Relaxed structures from a DFT study of interstitial H in amorphous In-Ga-Zn oxide (In:Ga:Zn = 2:1:2)

They can include metastable forms and reference structures, such as a clean host or a free molecule. Learned potentials proposed many of the starting structures, and made any amorphous part.

A periodic cell (Ga14HIn28O91Zn28, charge -1), relaxed in r2SCAN:
162
Lattice="12.7584 0 0 0 12.7584 0 0 0 12.7584" pbc="T T T"
O 3.175 8.366 0.126
Zn 4.592 6.917 0.189
Zn 4.421 10.12 0.163
Zn 11.388 2.952 0.311
In 0.694 5.616 0.349
In 8.462 5.371 0.425
Ga 0.501 11.815 0.353
O 9.071 0.457 0.541
Zn 10.18 10.572 0.64
In 5.782 2.64 0.654
O 10.789 8.555 0.713
O 9.658 3.803 1.071
O 1.491 2.825 1.175
In 7.293 9.154 1.237
O 6.079 11.015 1.153
Zn 12.604 8.918 1.446
O 11.682 11.689 1.352
O 1.873 12.48 1.413
O 8.139 7.086 1.586
O 0.956 7.218 1.705
In 3.011 1.559 2.032
O 11.431 1.95 2.034
O 4.375 3.327 2.003
O 4.212 6.525 1.952
In 9.072 1.903 2.116
O 12.43 4.824 2.127
O 3.664 10.181 2.069
O 7.029 1.97 2.174
In 2.798 8.152 2.249
O 9.013 9.96 2.279
Ga 11.389 0.208 2.617
In 9.846 7.995 2.648
Zn 0.32 3.032 2.689
Zn 10.564 4.417 2.725
O 1.033 9.871 2.748
Ga 2.231 11.223 2.667
Ga 4.583 4.958 2.802
O 6.25 8.77 3.128
In 5.328 10.886 3.127
Zn 12.519 6.581 3.228
O 4.388 0.356 3.282
Zn 7.058 6.936 3.332
O 11.705 8.506 3.403
O 9.721 0.275 3.48
O 6.277 5.205 3.531
Zn 8.719 11.321 3.537
O 10.52 6.095 3.61
Zn 6.2 1.099 3.66
O 1.983 1.62 3.857
O 9.369 3.253 3.851
O 3.036 4.992 3.915
O 6.937 11.984 3.983
O 12.545 12.439 3.959
H 2.827 4.12 4.287
O 3.161 8.107 4.291
In 12.299 10.309 4.267
Zn 7.58 4.006 4.416
O 8.605 7.676 4.41
O 2.535 11.521 4.443
O 12.416 2.813 4.612
Ga 3.19 0.46 4.918
Ga 0.434 1.1 5.004
O 0.554 6.325 4.978
Zn 2.52 6.491 5.039
O 10.277 10.7 4.951
O 6.649 2.385 5.076
Zn 6.104 8.605 5.148
O 4.949 10.23 5.143
Ga 9.784 6.317 5.344
Zn 0.228 4.495 5.525
In 2.931 9.765 5.485
Zn 9.944 12.527 5.535
In 10.452 2.894 5.632
In 4.675 3.19 5.644
Zn 9.295 9.142 5.615
O 8.298 5.285 5.749
O 0.761 9.561 5.841
In 6.373 11.562 6.029
Zn 12.61 7.685 6.136
O 7.5 9.712 6.062
O 4.685 0.227 6.151
O 1.748 0.652 6.231
O 11.397 0.892 6.222
O 11.112 4.856 6.2
O 10.609 7.772 6.292
O 8.208 12.689 6.475
O 1.695 3.85 6.604
Zn 7.487 1.854 6.701
O 2.547 6.712 6.945
O 5.713 7.57 6.931
O 9.076 2.77 7.139
O 5.775 4.232 7.236
In 7.099 5.848 7.339
Zn 1.809 2.092 7.526
O 3.128 9.698 7.647
O 3.789 2.384 7.809
Ga 2.041 5.158 7.817
Ga 4.67 0.757 7.917
In 0.936 9.932 7.923
Ga 11.74 0.391 8.025
O 8.401 7.436 8.003
Zn 11.481 4.978 8.078
O 12.707 8.081 8.078
In 7.083 9.086 8.053
O 6.072 11.103 8.139
In 3.891 7.67 8.175
O 6.475 1.162 8.326
Zn 10.698 8.098 8.33
O 12.256 11.412 8.383
In 8.208 12.229 8.518
O 0.258 1.586 8.554
O 8.785 10.247 8.635
Ga 4.731 3.733 8.668
Zn 9.557 2.59 8.949
O 3.558 5.117 8.92
O 0.548 5.2 8.858
O 10.117 0.543 8.958
O 10.56 6.311 9.232
O 3.674 12.71 9.208
In 4.26 10.71 9.316
O 11.101 3.621 9.43
O 7.482 5.365 9.438
O 5.283 8.789 9.459
Zn 0.539 6.981 9.578
Ga 8.768 6.644 9.766
O 2.554 7.46 9.898
O 1.405 10.07 9.923
O 10.923 8.964 10.195
In 12.747 2.627 10.338
O 5.395 3.24 10.281
In 6.798 1.664 10.365
O 7.872 8.142 10.546
In 12.339 10.921 10.498
O 8.67 2.427 10.637
In 9.132 9.99 10.638
O 7.894 12.41 10.587
Zn 3.232 5.821 10.709
O 2.004 2.367 10.764
Zn 10.907 4.996 10.801
Zn 6.383 4.807 10.888
Ga 6.095 7.983 10.925
In 2.866 0.323 11.181
O 5.161 6.378 11.16
In 9.816 0.669 11.268
O 3.869 11.118 11.367
O 10.577 11.414 11.44
O 0.851 12.481 11.444
O 0.224 7.152 11.545
In 1.765 8.755 11.481
O 9.579 6.177 11.613
O 11.545 1.643 11.701
Zn 11.077 7.755 11.742
O 12.321 4.283 11.932
O 6.148 1.033 12.194
O 2.57 4.967 12.277
Ga 2.447 3.119 12.38
O 8.332 10.297 12.505
O 5.807 8.578 12.625
O 0.436 10.004 12.587
O 3.664 1.699 12.72
O 6.694 4.428 12.749
In 7.331 12.198 12.752

A periodic cell (Ga14HIn28O91Zn28, charge -1), relaxed in HSE06:
162
Lattice="12.7584 0 0 0 12.7584 0 0 0 12.7584" pbc="T T T"
O 3.164 8.386 0.131
Zn 4.596 6.957 0.2
Zn 4.415 10.136 0.161
Zn 11.38 2.945 0.31
In 0.693 5.607 0.348
In 8.484 5.376 0.421
Ga 0.509 11.801 0.358
O 9.055 0.476 0.537
Zn 10.183 10.567 0.634
In 5.827 2.662 0.678
O 10.79 8.557 0.719
O 9.655 3.808 1.085
O 1.506 2.807 1.179
In 7.294 9.168 1.228
O 6.085 11.029 1.154
O 11.679 11.702 1.338
O 1.878 12.464 1.415
Zn 12.608 8.912 1.451
O 8.155 7.095 1.561
O 0.962 7.212 1.701
In 3.024 1.549 2.018
O 11.426 1.947 2.036
O 4.379 3.34 1.964
O 4.205 6.53 1.953
In 9.08 1.908 2.123
O 12.443 4.821 2.128
O 3.667 10.18 2.078
O 7.047 1.981 2.196
In 2.795 8.15 2.249
O 9.004 9.955 2.27
Ga 11.386 0.206 2.613
In 9.848 8.004 2.643
Zn 0.332 3.024 2.683
Zn 10.575 4.413 2.731
Ga 2.235 11.219 2.673
Ga 4.584 4.959 2.796
O 1.022 9.886 2.752
O 6.257 8.771 3.118
In 5.333 10.879 3.123
Zn 12.523 6.579 3.231
O 4.392 0.364 3.278
Zn 7.068 6.932 3.291
O 11.699 8.511 3.406
O 9.719 0.271 3.47
O 6.284 5.202 3.507
Zn 8.716 11.322 3.525
O 10.516 6.102 3.6
Zn 6.205 1.1 3.674
O 1.985 1.592 3.83
O 9.382 3.251 3.862
O 3.045 5.003 3.911
O 6.928 11.972 3.987
O 12.53 12.433 3.96
H 2.873 4.142 4.314
O 3.122 8.13 4.288
In 12.298 10.308 4.266
Zn 7.582 4.009 4.432
O 8.605 7.676 4.391
O 2.547 11.521 4.443
O 12.425 2.801 4.613
Ga 3.199 0.463 4.909
O 10.277 10.694 4.942
Ga 0.448 1.094 4.982
O 0.556 6.328 4.985
Zn 2.523 6.5 5.043
O 6.663 2.383 5.093
Zn 6.113 8.619 5.144
O 4.945 10.229 5.135
Ga 9.776 6.316 5.329
Zn 0.23 4.492 5.529
In 2.928 9.777 5.487
Zn 9.943 12.515 5.54
In 10.467 2.886 5.628
In 4.688 3.198 5.638
Zn 9.292 9.135 5.603
O 8.288 5.307 5.762
O 0.757 9.584 5.845
In 6.367 11.556 6.029
Zn 12.595 7.699 6.125
O 7.499 9.714 6.066
O 4.687 0.216 6.153
O 1.755 0.665 6.212
O 11.389 0.885 6.223
O 11.113 4.838 6.193
O 10.593 7.759 6.288
O 8.201 12.664 6.491
O 1.683 3.855 6.623
Zn 7.503 1.836 6.708
O 5.71 7.581 6.946
O 2.591 6.701 6.952
O 9.099 2.747 7.128
O 5.763 4.262 7.239
In 7.093 5.862 7.352
Zn 1.809 2.09 7.52
O 3.113 9.709 7.651
O 3.795 2.373 7.82
Ga 2.049 5.163 7.823
Ga 4.675 0.755 7.915
In 0.923 9.936 7.924
Ga 11.737 0.387 8.02
O 8.381 7.452 8.027
In 7.072 9.093 8.044
Zn 11.483 4.977 8.074
O 12.696 8.097 8.064
O 6.055 11.094 8.126
In 3.886 7.699 8.177
O 6.477 1.151 8.339
Zn 10.695 8.076 8.333
O 12.266 11.416 8.392
In 8.2 12.233 8.533
O 0.257 1.573 8.557
Ga 4.728 3.729 8.66
O 8.737 10.257 8.671
O 0.542 5.244 8.832
Zn 9.584 2.576 8.942
O 3.537 5.082 8.945
O 10.115 0.525 8.955
O 10.537 6.295 9.225
O 3.683 12.706 9.21
In 4.278 10.721 9.315
O 11.126 3.61 9.425
O 7.471 5.381 9.441
O 5.287 8.797 9.462
Zn 0.554 7.008 9.566
Ga 8.761 6.644 9.778
O 2.566 7.467 9.902
O 1.349 10.024 9.929
O 10.896 8.951 10.2
In 12.735 2.591 10.344
O 5.414 3.242 10.263
In 6.8 1.673 10.371
In 12.33 10.927 10.499
O 8.675 2.409 10.616
O 7.875 8.125 10.587
In 9.124 9.972 10.648
O 7.872 12.428 10.592
Zn 3.234 5.819 10.714
O 1.978 2.349 10.777
Zn 10.925 4.991 10.788
Zn 6.369 4.814 10.889
Ga 6.094 7.987 10.927
In 2.856 0.318 11.173
O 5.159 6.389 11.178
In 9.801 0.662 11.268
O 3.866 11.121 11.351
O 10.567 11.409 11.421
O 0.856 12.457 11.446
O 0.227 7.147 11.546
In 1.752 8.746 11.491
O 9.594 6.162 11.614
O 11.522 1.636 11.694
Zn 11.079 7.752 11.747
O 12.318 4.276 11.942
O 6.171 1.071 12.212
O 2.547 4.952 12.271
Ga 2.444 3.103 12.382
O 8.326 10.316 12.502
O 5.808 8.599 12.622
O 0.436 9.998 12.593
O 3.648 1.673 12.707
O 6.733 4.427 12.741
In 7.326 12.213 12.751

A periodic cell (Ga14HIn28O91Zn28, charge -1), relaxed in r2SCAN:
162
Lattice="12.7584 0 0 0 12.7584 0 0 0 12.7584" pbc="T T T"
O 3.666 1.827 0.035
O 3.247 8.179 0.147
Zn 4.552 9.863 0.131
Zn 11.2 3.084 0.237
Zn 4.641 6.718 0.173
In 0.623 5.802 0.28
Ga 0.629 11.785 0.41
O 9.059 0.424 0.508
In 8.187 5.3 0.508
Zn 10.254 10.589 0.59
In 5.757 2.513 0.693
O 10.961 8.599 0.708
O 6.143 10.803 1.002
O 9.54 3.832 1.113
In 7.422 9.041 1.158
O 11.737 11.717 1.291
O 1.655 2.8 1.548
Zn 0.001 8.965 1.475
O 1.914 12.578 1.503
O 8.331 7.089 1.574
O 1.003 7.245 1.771
O 11.371 1.992 1.929
O 12.325 4.912 2.001
O 4.223 6.397 1.962
O 3.699 10.085 2.046
In 9.062 1.871 2.094
O 7.052 2.013 2.25
O 4.479 3.281 2.154
O 9.112 9.92 2.224
In 3.186 1.556 2.31
In 2.915 8.055 2.256
Ga 11.408 0.251 2.513
Zn 0.145 3.149 2.608
In 9.989 8.002 2.648
Ga 2.396 11.253 2.649
Zn 10.454 4.492 2.722
O 1.016 10.068 2.718
O 4.608 0.109 2.794
Ga 4.774 4.936 2.873
In 5.432 10.852 2.997
O 6.617 5.189 3.087
O 6.318 8.72 3.072
Zn 12.583 6.566 3.254
Zn 7.212 6.97 3.312
O 9.757 0.259 3.409
O 11.805 8.509 3.475
Zn 8.782 11.28 3.461
Zn 6.131 1.029 3.649
O 10.594 6.094 3.7
O 9.343 3.215 3.862
O 7.033 11.931 3.88
O 12.526 12.589 3.928
Zn 7.506 3.936 4.249
In 12.348 10.391 4.243
O 3.106 8.072 4.316
O 8.69 7.732 4.412
O 3.199 1.789 4.533
O 12.446 2.889 4.51
O 3.87 4.932 4.48
O 2.516 11.542 4.454
O 10.339 10.755 4.944
O 6.293 2.547 4.987
O 0.696 6.258 4.962
O 4.976 10.236 5.028
Zn 2.718 6.35 5.067
Zn 6.116 8.603 5.09
Ga 12.671 1.182 5.159
Ga 9.753 6.4 5.374
Ga 2.869 0.25 5.48
Zn 0.231 4.475 5.536
In 2.993 9.765 5.492
Zn 9.853 12.578 5.45
In 4.305 3.252 5.582
O 8.323 5.213 5.648
Zn 9.344 9.211 5.647
In 10.11 3.144 5.785
O 0.782 9.598 5.809
H 5.638 0.457 5.853
O 7.513 9.719 6.025
In 6.38 11.544 5.969
Zn 12.683 7.68 6.053
O 1.244 0.711 6.27
O 11.135 1.116 6.279
O 11.138 4.883 6.288
O 10.663 7.809 6.309
O 8.212 12.748 6.429
Zn 7.208 1.806 6.564
O 1.762 3.84 6.586
O 5.681 7.54 6.777
O 3.686 12.251 6.931
O 2.566 6.618 6.99
O 5.459 4.291 7.099
O 8.694 2.837 7.204
In 6.976 5.777 7.164
Zn 1.688 2.133 7.535
O 3.746 2.258 7.623
O 3.113 9.607 7.638
O 8.346 7.316 7.815
Ga 1.98 5.123 7.875
In 0.892 9.976 7.858
Ga 4.61 0.626 7.995
O 0.018 8.049 8.022
In 7.129 9.031 8.023
Ga 11.655 0.532 8.078
In 3.916 7.654 8.115
O 6.11 11.039 8.117
Zn 11.379 5.115 8.181
O 6.403 1.083 8.28
Zn 10.786 8.137 8.333
O 12.268 11.572 8.33
In 8.189 12.225 8.446
O 8.868 10.25 8.501
O 0.166 1.748 8.626
Ga 4.645 3.638 8.607
O 0.472 5.171 8.918
O 10.024 0.635 8.958
Zn 9.293 2.687 8.994
O 3.353 4.832 9.064
O 7.291 5.325 9.229
In 4.277 10.68 9.233
O 10.474 6.452 9.331
O 10.851 3.732 9.445
O 5.318 8.695 9.354
Ga 8.604 6.591 9.634
Zn 0.67 7.033 9.555
O 4.104 0.06 9.706
O 1.338 10.129 9.823
O 2.641 7.44 9.869
O 11.031 9.142 10.101
O 5.344 3.11 10.179
In 12.641 2.943 10.325
O 7.824 8.214 10.296
In 6.592 1.434 10.366
In 12.391 11.095 10.448
In 9.16 10.05 10.526
O 7.873 12.267 10.542
O 8.432 2.329 10.656
Zn 3.221 5.78 10.748
Zn 6.408 4.654 10.788
Ga 6.087 7.878 10.837
Zn 10.61 5.096 10.89
O 1.823 2.542 11.002
O 5.166 6.262 11.093
In 2.801 0.634 11.228
In 9.774 0.721 11.232
O 3.739 10.461 11.244
O 8.965 5.861 11.443
In 2.098 8.971 11.382
O 10.61 11.497 11.386
O 0.413 7.293 11.492
O 0.941 12.523 11.509
O 11.463 1.801 11.626
Zn 11.526 8.246 11.699
O 12.149 4.482 11.911
O 6.079 0.857 12.258
O 2.501 5.026 12.389
O 8.464 10.208 12.447
Ga 2.398 3.205 12.645
O 5.951 8.316 12.606
O 0.578 10.011 12.554
O 6.497 4.311 12.689
In 7.379 12.082 12.707

A periodic cell (Ga14HIn28O91Zn28, charge -1), relaxed in HSE06:
162
Lattice="12.7584 0 0 0 12.7584 0 0 0 12.7584" pbc="T T T"
O 3.668 1.822 0.022
Zn 4.542 9.875 0.137
Zn 11.193 3.079 0.243
Zn 4.641 6.756 0.195
O 3.234 8.193 0.166
In 0.619 5.794 0.278
Ga 0.63 11.778 0.411
O 9.043 0.435 0.505
In 8.226 5.306 0.476
Zn 10.251 10.591 0.588
In 5.779 2.53 0.694
O 10.957 8.61 0.711
O 6.138 10.826 1
O 9.534 3.831 1.121
In 7.414 9.062 1.15
O 11.732 11.737 1.275
O 8.327 7.094 1.544
Zn 0.002 8.96 1.482
O 1.916 12.565 1.501
O 1.674 2.777 1.562
O 1 7.238 1.769
O 11.362 1.993 1.941
O 12.336 4.901 2.003
O 4.213 6.402 1.977
In 9.057 1.874 2.098
O 4.481 3.293 2.12
O 3.692 10.082 2.062
O 7.054 1.989 2.241
O 9.098 9.917 2.214
In 3.212 1.554 2.301
In 2.906 8.051 2.263
Ga 11.399 0.251 2.514
Zn 0.158 3.137 2.607
In 9.978 8.01 2.636
Zn 10.463 4.479 2.727
O 0.994 10.083 2.726
Ga 2.386 11.249 2.655
O 4.608 0.109 2.794
Ga 4.763 4.935 2.879
In 5.426 10.858 2.995
O 6.591 5.194 3.131
O 6.319 8.729 3.061
Zn 12.578 6.564 3.255
Zn 7.205 6.975 3.272
O 9.75 0.261 3.406
Zn 8.777 11.284 3.449
O 11.787 8.509 3.472
Zn 6.14 1.022 3.656
O 10.576 6.101 3.679
O 9.342 3.219 3.874
O 7.026 11.914 3.885
O 12.504 12.575 3.932
In 12.336 10.381 4.247
Zn 7.511 3.961 4.289
O 3.073 8.085 4.318
O 8.681 7.736 4.388
O 3.241 1.797 4.527
O 12.459 2.869 4.51
O 3.85 4.912 4.478
O 2.525 11.549 4.454
O 10.333 10.746 4.936
O 6.307 2.55 5.001
O 0.691 6.258 4.964
O 4.968 10.241 5.024
Zn 2.72 6.352 5.075
Zn 6.121 8.625 5.088
Ga 12.682 1.165 5.155
Ga 9.736 6.404 5.348
Ga 2.898 0.262 5.466
Zn 0.236 4.467 5.534
In 2.987 9.777 5.486
Zn 9.857 12.565 5.461
In 4.337 3.255 5.58
Zn 9.333 9.203 5.635
O 8.308 5.246 5.677
H 5.671 0.461 5.834
In 10.136 3.12 5.774
O 0.777 9.617 5.811
Zn 12.665 7.687 6.041
O 7.507 9.727 6.037
In 6.369 11.543 5.976
O 1.271 0.722 6.25
O 11.154 1.096 6.282
O 11.142 4.85 6.273
O 10.642 7.792 6.298
O 8.218 12.72 6.452
Zn 7.222 1.781 6.573
O 1.744 3.848 6.61
O 5.67 7.554 6.777
O 3.728 12.274 6.906
O 2.603 6.609 7.001
O 5.452 4.321 7.097
O 8.729 2.804 7.182
In 6.96 5.814 7.178
Zn 1.691 2.134 7.527
O 3.763 2.266 7.616
O 3.101 9.63 7.636
O 8.322 7.347 7.84
Ga 1.989 5.13 7.884
In 0.884 9.972 7.858
Ga 4.603 0.634 8.018
O 0.002 8.064 8.004
In 7.118 9.047 8.024
Ga 11.671 0.521 8.082
In 3.912 7.687 8.111
O 6.095 11.035 8.122
Zn 11.403 5.1 8.162
O 6.396 1.075 8.3
Zn 10.779 8.111 8.333
O 12.289 11.568 8.339
O 8.832 10.256 8.542
In 8.188 12.221 8.464
O 0.187 1.72 8.644
Ga 4.647 3.647 8.597
O 0.476 5.223 8.897
O 10.042 0.612 8.957
Zn 9.347 2.656 8.969
O 3.333 4.794 9.088
O 7.263 5.362 9.234
In 4.287 10.681 9.234
O 10.452 6.421 9.294
O 5.329 8.691 9.347
O 10.898 3.708 9.426
Zn 0.679 7.065 9.546
Ga 8.597 6.596 9.642
O 4.027 0.04 9.69
O 1.279 10.059 9.832
O 2.652 7.444 9.866
O 11.003 9.117 10.109
O 5.37 3.119 10.155
In 12.63 2.894 10.347
O 7.825 8.2 10.34
In 6.642 1.48 10.365
In 12.387 11.09 10.448
In 9.156 10.022 10.543
O 7.869 12.302 10.546
O 8.481 2.332 10.637
Zn 3.217 5.778 10.749
Zn 6.383 4.676 10.793
Zn 10.638 5.085 10.849
Ga 6.08 7.884 10.841
O 1.8 2.538 11.031
O 5.155 6.277 11.119
In 2.78 0.656 11.224
In 9.773 0.705 11.236
O 3.744 10.417 11.219
O 9.001 5.851 11.429
In 2.101 8.965 11.389
O 10.609 11.483 11.37
O 0.415 7.282 11.498
O 0.954 12.494 11.503
O 11.45 1.783 11.64
Zn 11.548 8.257 11.709
O 12.147 4.468 11.917
O 6.102 0.9 12.241
O 2.483 5.018 12.393
O 8.448 10.236 12.444
O 5.944 8.34 12.606
O 0.584 10.004 12.564
Ga 2.404 3.202 12.662
O 6.54 4.31 12.688
In 7.365 12.105 12.701

A periodic cell (Ga14HIn28O91Zn28, charge -1), relaxed in r2SCAN:
162
Lattice="12.7584 0 0 0 12.7584 0 0 0 12.7584" pbc="T T T"
O 3.176 8.389 0.112
Zn 4.552 6.886 0.175
Zn 4.425 10.107 0.155
Zn 11.416 2.945 0.342
In 0.722 5.563 0.346
In 8.438 5.346 0.44
Ga 0.505 11.807 0.389
O 9.038 0.444 0.559
Zn 10.178 10.576 0.639
In 5.737 2.655 0.706
O 10.795 8.566 0.714
O 1.423 2.898 1.007
O 9.648 3.796 1.095
In 7.321 9.116 1.199
O 6.085 10.968 1.158
O 11.671 11.696 1.363
Zn 12.606 8.927 1.455
O 1.845 12.516 1.471
O 8.18 7.091 1.569
O 0.942 7.206 1.679
O 4.107 6.492 1.924
In 2.9 1.626 1.994
In 9.043 1.899 2.118
O 11.417 1.971 2.067
O 4.32 3.342 2.052
O 12.424 4.817 2.14
O 3.66 10.193 2.076
O 6.994 1.983 2.222
In 2.766 8.166 2.227
O 9.002 9.951 2.274
Ga 11.375 0.221 2.625
Zn 0.336 3.063 2.676
In 9.871 7.997 2.651
O 1.033 9.92 2.746
Ga 2.263 11.256 2.71
Zn 10.553 4.385 2.762
Ga 4.583 4.995 2.852
O 6.267 8.716 3.13
In 5.374 10.719 3.138
Zn 12.518 6.577 3.22
O 4.245 0.426 3.298
O 6.369 5.194 3.336
Zn 7.122 6.927 3.325
O 11.729 8.508 3.403
O 9.699 0.276 3.475
Zn 8.708 11.331 3.511
Zn 6.118 1.019 3.602
O 10.526 6.079 3.625
O 1.674 2.024 3.705
O 9.296 3.237 3.869
O 6.888 11.958 3.96
O 12.557 12.473 3.952
Zn 7.547 4.046 4.339
O 3.397 4.96 4.257
O 3.11 8.139 4.261
In 12.303 10.328 4.274
O 8.628 7.678 4.412
O 2.53 11.536 4.501
O 12.22 2.847 4.738
O 10.275 10.706 4.927
Ga 3.317 0.39 5.035
Ga 0.309 1.164 5.015
O 0.573 6.303 4.964
Zn 2.561 6.481 4.992
O 6.536 2.4 5.053
In 3.207 3.087 5.099
H 5.627 2.722 5.223
Zn 6.126 8.542 5.193
O 4.966 10.168 5.163
Ga 9.781 6.317 5.361
Zn 0.115 4.521 5.515
In 2.929 9.75 5.508
Zn 9.318 9.15 5.619
Zn 9.865 12.514 5.561
In 10.322 2.902 5.693
O 8.268 5.284 5.724
O 0.75 9.568 5.857
O 1.738 0.785 6.127
Zn 12.634 7.68 6.128
O 7.511 9.663 6.08
In 6.413 11.523 6.053
O 11.346 0.841 6.247
O 11.033 4.889 6.246
O 4.695 0.052 6.263
O 10.627 7.782 6.288
O 1.697 3.824 6.536
O 8.167 12.677 6.472
O 2.497 6.768 6.913
O 5.731 7.504 6.946
Zn 7.155 2.389 6.959
O 8.983 2.758 7.203
O 6.022 4.031 7.315
In 7.119 5.817 7.369
Zn 1.785 2.005 7.671
Ga 2.062 5.181 7.743
O 3.126 9.682 7.656
Ga 4.629 0.77 7.945
O 3.692 2.356 7.877
Ga 11.684 0.343 8.035
O 8.442 7.418 8.005
In 0.935 9.896 7.951
Zn 11.46 4.984 8.106
O 12.707 8.048 8.085
In 7.127 9.074 8.096
In 3.894 7.646 8.158
O 6.107 11.056 8.183
Zn 10.702 8.099 8.329
O 6.418 1.168 8.383
O 12.263 11.391 8.412
In 8.168 12.277 8.504
O 0.189 1.561 8.564
Ga 4.747 3.693 8.576
O 8.814 10.29 8.621
O 0.578 5.149 8.791
O 3.64 5.159 8.775
O 10.091 0.547 8.991
Zn 9.541 2.58 8.993
O 3.605 12.666 9.184
O 10.585 6.323 9.274
In 4.282 10.694 9.313
O 11.082 3.622 9.447
O 7.494 5.388 9.476
O 5.264 8.755 9.455
Zn 0.531 6.92 9.57
Ga 8.782 6.661 9.793
O 2.536 7.428 9.871
O 1.416 10.063 9.946
O 10.927 8.97 10.205
O 5.337 3.249 10.258
In 6.752 1.681 10.421
In 12.714 2.606 10.358
O 7.854 8.182 10.501
In 12.351 10.921 10.527
Zn 3.273 5.79 10.614
In 9.145 10.025 10.617
O 7.865 12.423 10.596
O 1.997 2.342 10.672
O 8.635 2.433 10.671
Zn 10.872 4.99 10.832
Zn 6.363 4.779 10.876
Ga 6.086 7.964 10.919
In 2.868 0.3 11.17
O 5.154 6.36 11.153
In 9.785 0.669 11.291
O 3.93 11.139 11.368
O 0.217 7.117 11.533
In 1.742 8.708 11.473
O 10.581 11.426 11.454
O 0.86 12.48 11.482
O 9.55 6.184 11.632
O 11.519 1.633 11.724
Zn 11.084 7.758 11.747
O 12.299 4.278 11.925
O 2.584 4.971 12.18
O 6.133 1.041 12.254
Ga 2.458 3.124 12.267
O 8.336 10.294 12.489
O 5.807 8.534 12.63
O 0.446 10.001 12.598
O 3.643 1.709 12.699
O 6.678 4.399 12.739
In 7.304 12.177 12.748

A periodic cell (Ga14HIn28O91Zn28, charge -1), relaxed in HSE06:
162
Lattice="12.7584 0 0 0 12.7584 0 0 0 12.7584" pbc="T T T"
O 3.164 8.407 0.119
Zn 4.557 6.928 0.188
Zn 4.423 10.123 0.156
Zn 11.401 2.938 0.334
In 0.716 5.56 0.339
In 8.456 5.35 0.436
Ga 0.515 11.794 0.399
O 9.023 0.466 0.551
Zn 10.185 10.57 0.633
In 5.771 2.67 0.721
O 10.797 8.566 0.719
O 1.435 2.871 1.008
O 9.641 3.799 1.106
In 7.327 9.129 1.187
O 6.095 10.978 1.161
O 11.669 11.71 1.351
O 8.194 7.1 1.545
Zn 12.612 8.921 1.462
O 1.852 12.503 1.476
O 0.95 7.2 1.674
O 4.108 6.503 1.929
In 2.909 1.619 1.985
O 4.325 3.356 2.013
In 9.043 1.904 2.125
O 11.405 1.969 2.066
O 12.436 4.815 2.133
O 3.668 10.191 2.088
O 7.003 1.98 2.234
In 2.764 8.165 2.229
O 8.995 9.944 2.268
Ga 11.367 0.22 2.62
In 9.874 8.004 2.647
Zn 0.342 3.051 2.656
Ga 2.273 11.255 2.719
Zn 10.564 4.379 2.765
Ga 4.584 4.997 2.844
O 1.026 9.939 2.751
O 6.275 8.713 3.124
In 5.386 10.695 3.137
Zn 12.523 6.572 3.221
O 4.237 0.446 3.294
O 6.367 5.195 3.331
Zn 7.133 6.925 3.287
O 11.728 8.512 3.402
O 9.692 0.273 3.463
Zn 8.703 11.332 3.502
Zn 6.115 1.018 3.611
O 10.525 6.082 3.615
O 1.673 2.015 3.689
O 9.298 3.24 3.878
O 6.873 11.945 3.963
O 12.538 12.471 3.953
O 3.401 4.964 4.247
O 3.073 8.159 4.26
In 12.303 10.33 4.271
Zn 7.543 4.054 4.357
O 8.633 7.673 4.391
O 2.55 11.541 4.503
O 12.222 2.841 4.743
O 10.277 10.696 4.913
Ga 3.326 0.405 5.034
Ga 0.324 1.166 4.989
O 0.573 6.305 4.97
Zn 2.565 6.485 4.994
O 6.538 2.404 5.068
In 3.212 3.094 5.084
H 5.63 2.712 5.237
Zn 6.126 8.547 5.199
O 4.962 10.163 5.159
Ga 9.779 6.311 5.348
Zn 0.117 4.518 5.522
In 2.925 9.763 5.511
Zn 9.313 9.141 5.605
Zn 9.871 12.499 5.568
In 10.33 2.895 5.686
O 8.258 5.306 5.742
O 0.745 9.59 5.861
O 1.735 0.784 6.111
Zn 12.62 7.695 6.116
O 7.507 9.658 6.084
In 6.408 11.517 6.053
O 11.338 0.837 6.249
O 11.029 4.875 6.239
O 4.697 0.046 6.267
O 10.612 7.769 6.286
O 1.709 3.832 6.533
O 8.169 12.626 6.485
O 2.538 6.76 6.918
Zn 7.154 2.423 6.981
O 5.726 7.506 6.962
O 8.997 2.733 7.188
O 6.023 4.054 7.333
In 7.116 5.837 7.386
Zn 1.784 2.005 7.648
Ga 2.076 5.182 7.742
O 3.113 9.69 7.661
Ga 4.635 0.768 7.945
O 3.695 2.345 7.9
Ga 11.688 0.343 8.029
O 8.422 7.438 8.034
In 0.924 9.901 7.952
Zn 11.462 4.985 8.102
O 12.7 8.062 8.072
In 7.118 9.085 8.09
In 3.89 7.669 8.165
O 6.092 11.049 8.173
Zn 10.699 8.08 8.334
O 6.419 1.171 8.389
O 12.275 11.399 8.422
In 8.167 12.28 8.514
O 0.193 1.553 8.564
Ga 4.744 3.687 8.58
O 8.773 10.298 8.657
O 3.629 5.137 8.794
O 0.579 5.184 8.758
O 10.094 0.531 8.987
Zn 9.568 2.562 8.98
O 3.624 12.662 9.193
O 10.565 6.309 9.269
In 4.299 10.701 9.314
O 11.105 3.611 9.438
O 7.484 5.407 9.482
O 5.272 8.761 9.457
Zn 0.551 6.94 9.555
Ga 8.776 6.664 9.809
O 2.549 7.435 9.878
O 1.363 10.021 9.951
O 10.902 8.958 10.209
O 5.356 3.248 10.251
In 6.757 1.685 10.424
In 12.706 2.576 10.361
O 7.86 8.166 10.55
In 12.347 10.932 10.53
O 8.639 2.416 10.646
Zn 3.276 5.789 10.623
In 9.14 10.009 10.629
O 7.848 12.44 10.597
O 1.973 2.326 10.684
Zn 10.886 4.98 10.818
Zn 6.353 4.786 10.881
Ga 6.087 7.966 10.922
In 2.862 0.296 11.165
O 5.153 6.371 11.172
In 9.771 0.662 11.287
O 3.922 11.137 11.354
O 10.575 11.422 11.435
O 0.221 7.114 11.531
In 1.731 8.703 11.484
O 0.868 12.458 11.488
O 9.565 6.167 11.635
O 11.498 1.629 11.712
Zn 11.086 7.754 11.75
O 12.298 4.271 11.932
O 2.558 4.955 12.175
O 6.151 1.07 12.265
Ga 2.453 3.109 12.268
O 8.334 10.315 12.487
O 5.809 8.555 12.626
O 0.446 9.996 12.606
O 3.631 1.687 12.686
O 6.713 4.396 12.737
In 7.302 12.193 12.749
